Relaxed crystal structures

Ca2CoReO6 (P21/c), relaxed in r2SCAN+U:
{"group": "P2_1/c", "cell": {"a": 5.348, "b": 5.614, "c": 9.378, "beta": 124.9}, "sites": [["Ca", "4e", 0.237, 0.0587, 0.7494], ["Co", "2a", 0, 0, 0], ["Re", "2d", 0.5, 0, 0.5], ["O", "4e", 0.1729, 0.186, 0.4581], ["O", "4e", 0.26, 0.7126, 0.4469], ["O", "4e", 0.3498, 0.0336, 0.2577]]}

CaCoO3 (P21/c), relaxed in r2SCAN+U:
{"group": "P2_1/c", "cell": {"a": 5.255, "b": 5.44, "c": 9.261, "beta": 126.04}, "sites": [["Ca", "4e", 0.2406, 0.0548, 0.7533], ["Co", "2a", 0, 0, 0], ["Co", "2d", 0.5, 0, 0.5], ["O", "4e", 0.1904, 0.1882, 0.4641], ["O", "4e", 0.2534, 0.7044, 0.4579], ["O", "4e", 0.305, 0.0077, 0.2331]]}

CaCo3O5 (Cmcm), relaxed in r2SCAN+U:
{"group": "Cmcm", "cell": {"a": 3.031, "b": 10.005, "c": 12.248}, "sites": [["Ca", "4c", 0, 0.5187, 0.25], ["Co", "4a", 0, 0, 0], ["Co", "8f", 0, 0.2704, 0.1098], ["O", "4c", 0, 0.1964, 0.25], ["O", "8f", 0, 0.3519, 0.549], ["O", "8f", 0, 0.0984, 0.637]]}

Ca3Co5O10 (P-1), relaxed in r2SCAN+U:
{"group": "P-1", "cell": {"a": 5.035, "b": 5.542, "c": 7.607, "alpha": 89.01, "beta": 71.38, "gamma": 75.56}, "sites": [["Ca", "1a", 0, 0, 0], ["Ca", "2i", 0.3886, 0.004, 0.3112], ["Co", "1g", 0, 0.5, 0.5], ["Co", "2i", 0.2036, 0.4898, 0.0972], ["Co", "2i", 0.3933, 0.5181, 0.7015], ["O", "2i", 0.0002, 0.7205, 0.7378], ["O", "2i", 0.1927, 0.3208, 0.8813], ["O", "2i", 0.2276, 0.6695, 0.2966], ["O", "2i", 0.4152, 0.3013, 0.4992], ["O", "2i", 0.4164, 0.6999, 0.9126]]}

Ca3Co5O10 (C2/m), relaxed in r2SCAN+U:
{"group": "C2/m", "cell": {"a": 5.025, "b": 14.416, "c": 5.52, "beta": 105.35}, "sites": [["Ca", "2d", 0, 0.5, 0.5], ["Ca", "4h", 0, 0.1362, 0.5], ["Co", "2a", 0, 0, 0], ["Co", "4g", 0, 0.2012, 0], ["Co", "4g", 0, 0.3973, 0], ["O", "4i", 0.7292, 0, 0.2008], ["O", "8j", 0.2378, 0.1066, 0.2045], ["O", "8j", 0.716, 0.2013, 0.1778]]}

Co2ReO6 (P42nm), relaxed in r2SCAN+U:
{"group": "P4_2nm", "cell": {"a": 4.547, "c": 8.729}, "sites": [["Re", "2a", 0, 0, 0], ["Co", "2a", 0, 0, 0.3269], ["Co", "2a", 0, 0, 0.6591], ["O", "4c", 0.2932, 0.2932, 0.0029], ["O", "4c", 0.3154, 0.3154, 0.3294], ["O", "4c", 0.2907, 0.2907, 0.6446]]}

Ca3Co5O10 (Cm), relaxed in r2SCAN+U:
{"group": "Cm", "cell": {"a": 10.71, "b": 2.947, "c": 14.016, "beta": 120.29}, "sites": [["Ca", "2a", 0.268, 0, 0.036], ["Ca", "2a", 0.1263, 0, 0.7373], ["Ca", "2a", 0.932, 0, 0.357], ["Co", "2a", -0.0156, 0, -0.0106], ["Co", "2a", 0.5971, 0, 0.1971], ["Co", "2a", 0.4122, 0, 0.7934], ["Co", "2a", 0.2108, 0, 0.3985], ["Co", "2a", 0.8031, 0, 0.5909], ["O", "2a", 0.6264, 0, 0.0734], ["O", "2a", 0.3533, 0, 0.9031], ["O", "2a", 0.0464, 0, 0.8621], ["O", "2a", 0.9587, 0, 0.1335], ["O", "2a", 0.2372, 0, 0.2718], ["O", "2a", 0.7776, 0, 0.7163], ["O", "2a", 0.8394, 0, 0.4712], ["O", "2a", 0.174, 0, 0.5162], ["O", "2a", 0.4376, 0, 0.6666], ["O", "2a", 0.5765, 0, 0.3265]]}

Ca4Co3O9 (P1), relaxed in r2SCAN+U:
{"group": "P1", "cell": {"a": 5.32, "b": 6.457, "c": 7.533, "alpha": 53.97, "beta": 89.88, "gamma": 65.82}, "sites": [["Ca", "1a", 0.624, 0.752, 0.624], ["Ca", "1a", 0.6962, 0.632, 0.1992], ["Ca", "1a", 0.3261, 0.3358, 0.5995], ["Ca", "1a", 0.3223, 0.3951, 0.0663], ["Co", "1a", -0.0023, 0.0359, -0.0172], ["Co", "1a", 0.0107, 0.0282, 0.3211], ["Co", "1a", -0.0052, 0.0304, 0.6488], ["O", "1a", 0.7879, 0.3384, 0.0046], ["O", "1a", 0.9474, 0.8055, 0.2656], ["O", "1a", 0.31, 0.9653, 0.1936], ["O", "1a", 0.8559, 0.3561, 0.6408], ["O", "1a", 0.8188, 0.899, 0.8785], ["O", "1a", 0.2999, 0.8642, 0.8975], ["O", "1a", 0.1828, 0.691, 0.6566], ["O", "1a", 0.1517, 0.2021, 0.4028], ["O", "1a", 0.676, 0.1813, 0.409]]}
